Relaxed structures from a DFT study of the Σ33 (714)[11-2] symmetric tilt grain boundary in CsCl-type RuAl

They can include metastable forms and reference structures, such as a clean host or a free molecule. Learned potentials proposed many of the starting structures, and made any amorphous part.

The cleaved cell (66 Al and 66 Ru atoms, net moment 6.2 μB), relaxed in r2SCAN under constraints:
132
Lattice="7.3069 0 0 0 9.8936 0 0 0 37.8707" pbc="T T F"
Ru 2.111 9.55 6.731
Al 7.029 4.147 7.309
Ru 7.19 8.804 7.292
Al 5.968 1.253 7.547
Ru 6.134 6.476 7.577
Al 4.632 8.57 7.846
Ru 4.739 3.491 7.88
Ru 3.504 0.958 8.195
Al 3.677 5.813 8.206
Ru 2.269 8 8.583
Al 2.295 3.232 8.654
Ru 1.144 5.512 8.879
Al 1.067 0.485 9.017
Ru 7.203 2.705 9.298
Al 7.175 7.661 9.514
Ru 5.955 0.003 9.688
Al 5.969 4.967 9.72
Al 4.779 2.274 10.118
Ru 4.724 7.22 10.053
Ru 3.551 4.513 10.441
Al 3.541 9.445 10.456
Ru 2.329 1.8 10.787
Al 2.343 6.715 10.903
Al 1.131 4.063 11.135
Ru 1.139 8.999 11.186
Al 7.203 1.345 11.538
Ru 7.205 6.275 11.571
Ru 6.003 3.605 11.909
Al 5.993 8.543 11.918
Ru 4.771 0.891 12.265
Al 4.769 5.861 12.262
Al 3.563 3.139 12.632
Ru 3.566 8.094 12.67
Al 2.353 0.45 13.021
Ru 2.344 5.373 13.038
Ru 1.137 2.692 13.375
Al 1.125 7.629 13.397
Al 7.221 4.945 13.735
Ru 7.23 9.887 13.749
Al 6.002 2.229 14.077
Ru 5.988 7.194 14.128
Ru 4.794 4.511 14.447
Al 4.8 9.469 14.462
Ru 3.581 1.788 14.849
Al 3.551 6.709 14.884
Al 2.386 4.008 15.247
Ru 2.353 8.967 15.252
Al 1.178 1.36 15.597
Ru 1.132 6.282 15.621
Ru 7.265 3.62 15.884
Al 7.239 8.539 15.951
Ru 6.024 0.875 16.33
Al 6.008 5.823 16.338
Al 4.864 3.174 16.532
Ru 4.784 8.074 16.667
Al 3.552 0.355 16.997
Ru 3.542 5.308 17.119
Al 2.381 7.598 17.496
Ru 2.594 2.646 17.675
Ru 1.128 0.034 17.846
Al 1.15 4.922 17.79
Al 7.255 2.378 17.945
Ru 7.252 7.241 18.184
Ru 5.888 4.407 18.542
Al 5.87 9.386 18.475
Ru 4.699 1.822 18.728
Al 4.743 6.729 18.689
Ru 0.003 0.943 19.932
Ru 1.108 3.475 19.956
Al 0.006 5.697 19.984
Ru 2.473 6.26 19.979
Al 1.314 8.51 19.967
Al 3.639 4.051 20.12
Ru 3.873 8.924 20.13
Al 2.589 1.327 20.19
Ru 5.143 2.009 21.066
Al 4.922 6.69 21.226
Ru 6.007 4.279 21.47
Al 6.085 9.374 21.496
Ru 0.093 7.2 21.801
Al 0.244 2.287 22.022
Al 1.332 4.914 22.13
Ru 1.347 9.875 22.082
Ru 2.654 2.712 22.422
Al 2.567 7.605 22.378
Al 3.772 0.458 22.791
Ru 3.727 5.33 22.834
Ru 4.932 8.097 23.24
Al 4.964 3.131 23.452
Ru 6.188 0.884 23.621
Al 6.162 5.832 23.635
Ru 0.109 3.623 24.036
Al 0.095 8.554 23.997
Al 1.342 1.355 24.342
Ru 1.312 6.299 24.303
Ru 2.542 8.995 24.641
Al 2.536 4.022 24.711
Ru 3.736 1.769 25.108
Al 3.723 6.737 25.062
Ru 4.952 4.526 25.499
Al 4.956 9.446 25.466
Al 6.183 2.255 25.843
Ru 6.162 7.202 25.82
Ru 0.087 0.005 26.194
Al 0.092 4.981 26.196
Ru 1.304 2.685 26.534
Al 1.299 7.653 26.529
Al 2.504 0.422 26.917
Ru 2.506 5.406 26.902
Al 3.72 3.169 27.314
Ru 3.734 8.107 27.251
Ru 4.938 0.925 27.643
Al 4.947 5.882 27.671
Ru 6.144 3.632 28.007
Al 6.16 8.564 28.03
Al 0.053 1.371 28.383
Ru 0.109 6.282 28.461
Al 1.287 3.969 28.658
Ru 1.312 8.981 28.811
Al 2.583 6.795 29.048
Ru 2.546 1.757 29.169
Al 3.747 9.43 29.424
Ru 3.66 4.557 29.555
Al 4.931 2.317 29.814
Ru 4.944 7.216 29.856
Ru 6.106 0.064 30.222
Al 6.012 4.949 30.213
Ru 0.023 2.797 30.577
Al 7.262 7.777 30.562
Ru 1.141 5.482 30.715
Al 1.109 0.588 30.797
Al 2.357 3.235 31.14
